Relaxed structures: AlN

The amount of Hf in AlN was varied, by putting it in place of one Al atom in cells of 54, 32 and 16 atoms. In each cell the atoms and the lattice relaxed.

Hf substituting for Al in AlN (F-43m), 3.7% Hf, spin-polarized, relaxed in r2SCAN (our DFT code):
{"group": "F-43m", "cell": {"a": 13.176}, "sites": [["Al", "16e", 0.1666, 0.1666, 0.6666], ["Al", "16e", 0.1666, 0.1666, 0.3334], ["Al", "24f", 0, 0, 0.3338], ["Al", "48h", 0.0006, 0.1689, 0.8311], ["Hf", "4a", 0, 0, 0], ["N", "4d", 0.25, 0.25, 0.75], ["N", "16e", 0.0835, 0.0835, 0.4165], ["N", "16e", 0.0891, 0.0891, 0.0891], ["N", "24g", 0.0837, 0.25, 0.25], ["N", "48h", 0.0833, 0.0833, 0.75]]}

Hf substituting for Al in AlN (F-43m), 3.7% Hf, spin-polarized, relaxed in PBEsol (our DFT code):
{"group": "F-43m", "cell": {"a": 13.194}, "sites": [["Al", "16e", 0.1666, 0.1666, 0.3334], ["Al", "16e", 0.1666, 0.1666, 0.6666], ["Al", "24f", 0, 0, 0.3338], ["Al", "48h", 0.0007, 0.1689, 0.8311], ["Hf", "4a", 0, 0, 0], ["N", "4d", 0.25, 0.25, 0.75], ["N", "16e", 0.0835, 0.0835, 0.4165], ["N", "16e", 0.0887, 0.0887, 0.0887], ["N", "24g", 0.0838, 0.25, 0.25], ["N", "48h", 0.0833, 0.0833, 0.75]]}

Hf substituting for Al in AlN (F-43m), 3.7% Hf, spin-polarized, relaxed in r2SCAN+D3(BJ) (our DFT code):
{"group": "F-43m", "cell": {"a": 13.135}, "sites": [["Al", "16e", 0.1666, 0.1666, 0.6666], ["Al", "16e", 0.1666, 0.1666, 0.3334], ["Al", "24f", 0, 0, 0.3338], ["Al", "48h", 0.0006, 0.1689, 0.8311], ["Hf", "4a", 0, 0, 0], ["N", "4d", 0.25, 0.25, 0.75], ["N", "16e", 0.0835, 0.0835, 0.4165], ["N", "16e", 0.0891, 0.0891, 0.0891], ["N", "24g", 0.0837, 0.25, 0.25], ["N", "48h", 0.0833, 0.0833, 0.75]]}

Hf substituting for Al in AlN (F-43m), 3.7% Hf, spin-polarized, relaxed in HSE06 (VASP):
{"group": "F-43m", "cell": {"a": 13.159}, "sites": [["Al", "16e", 0.1666, 0.1666, 0.6666], ["Al", "16e", 0.1666, 0.1666, 0.3334], ["Al", "24f", 0, 0, 0.3338], ["Al", "48h", 0.0006, 0.1689, 0.8311], ["Hf", "4a", 0, 0, 0], ["N", "4d", 0.25, 0.25, 0.75], ["N", "16e", 0.0835, 0.0835, 0.4165], ["N", "16e", 0.0888, 0.0888, 0.0888], ["N", "24g", 0.0837, 0.25, 0.25], ["N", "48h", 0.0833, 0.0833, 0.75]]}

Hf substituting for Al in AlN (F-43m), 6.25% Hf, spin-polarized, relaxed in r2SCAN (our DFT code):
{"group": "I-43m", "cell": {"a": 8.813}, "sites": [["Al", "6b", 0, 0, 0.5], ["Al", "24g", 0.0008, 0.2536, 0.2536], ["Hf", "2a", 0, 0, 0], ["N", "8c", 0.1339, 0.1339, 0.8661], ["N", "24g", 0.1237, 0.1237, 0.3748]]}

Hf substituting for Al in AlN (F-43m), 6.25% Hf, spin-polarized, relaxed in PBEsol (our DFT code):
{"group": "I-43m", "cell": {"a": 8.823}, "sites": [["Al", "6b", 0, 0, 0.5], ["Al", "24g", 0.001, 0.2536, 0.2536], ["Hf", "2a", 0, 0, 0], ["N", "8c", 0.1334, 0.1334, 0.8666], ["N", "24g", 0.1237, 0.1237, 0.3748]]}

Hf substituting for Al in AlN (F-43m), 6.25% Hf, spin-polarized, relaxed in r2SCAN+D3(BJ) (our DFT code):
{"group": "I-43m", "cell": {"a": 8.786}, "sites": [["Al", "6b", 0, 0, 0.5], ["Al", "24g", 0.0009, 0.2536, 0.2536], ["Hf", "2a", 0, 0, 0], ["N", "8c", 0.134, 0.134, 0.866], ["N", "24g", 0.1236, 0.1236, 0.3748]]}

Hf substituting for Al in AlN (F-43m), 6.25% Hf, spin-polarized, relaxed in HSE06 (VASP):
{"group": "I-43m", "cell": {"a": 8.801}, "sites": [["Al", "6b", 0, 0, 0.5], ["Al", "24g", 0.0008, 0.2536, 0.2536], ["Hf", "2a", 0, 0, 0], ["N", "8c", 0.1335, 0.1335, 0.8665], ["N", "24g", 0.1237, 0.1237, 0.3747]]}

Hf substituting for Al in AlN (F-43m), 12.5% Hf, relaxed in r2SCAN (our DFT code):
{"group": "F-43m", "cell": {"a": 8.898}, "sites": [["Al", "4b", 0, 0, 0.5], ["Al", "24g", 0.0017, 0.25, 0.75], ["Hf", "4a", 0, 0, 0], ["N", "16e", 0.1245, 0.1245, 0.6245], ["N", "16e", 0.1321, 0.1321, 0.1321]]}

Hf substituting for Al in AlN (F-43m), 12.5% Hf, relaxed in PBEsol (our DFT code):
{"group": "F-43m", "cell": {"a": 8.904}, "sites": [["Al", "4b", 0, 0, 0.5], ["Al", "24g", 0.0019, 0.25, 0.75], ["Hf", "4a", 0, 0, 0], ["N", "16e", 0.1245, 0.1245, 0.6245], ["N", "16e", 0.1318, 0.1318, 0.1318]]}

Hf substituting for Al in AlN (F-43m), 12.5% Hf, relaxed in WC (ABINIT):
{"group": "F-43m", "cell": {"a": 8.915}, "sites": [["Al", "4b", 0, 0, 0.5], ["Al", "24g", 0.0019, 0.25, 0.75], ["Hf", "4a", 0, 0, 0], ["N", "16e", 0.1245, 0.1245, 0.6245], ["N", "16e", 0.1317, 0.1317, 0.1317]]}

Hf substituting for Al in AlN (F-43m), 12.5% Hf, relaxed in r2SCAN+D3(BJ) (our DFT code):
{"group": "F-43m", "cell": {"a": 8.87}, "sites": [["Al", "4b", 0, 0, 0.5], ["Al", "24g", 0.0018, 0.25, 0.75], ["Hf", "4a", 0, 0, 0], ["N", "16e", 0.1245, 0.1245, 0.6245], ["N", "16e", 0.1322, 0.1322, 0.1322]]}

Hf substituting for Al in AlN (F-43m), 12.5% Hf, relaxed in HSE06 (our DFT code):
{"group": "F-43m", "cell": {"a": 8.893}, "sites": [["Al", "4b", 0, 0, 0.5], ["Al", "24g", 0.0016, 0.25, 0.75], ["Hf", "4a", 0, 0, 0], ["N", "16e", 0.1246, 0.1246, 0.6246], ["N", "16e", 0.132, 0.132, 0.132]]}
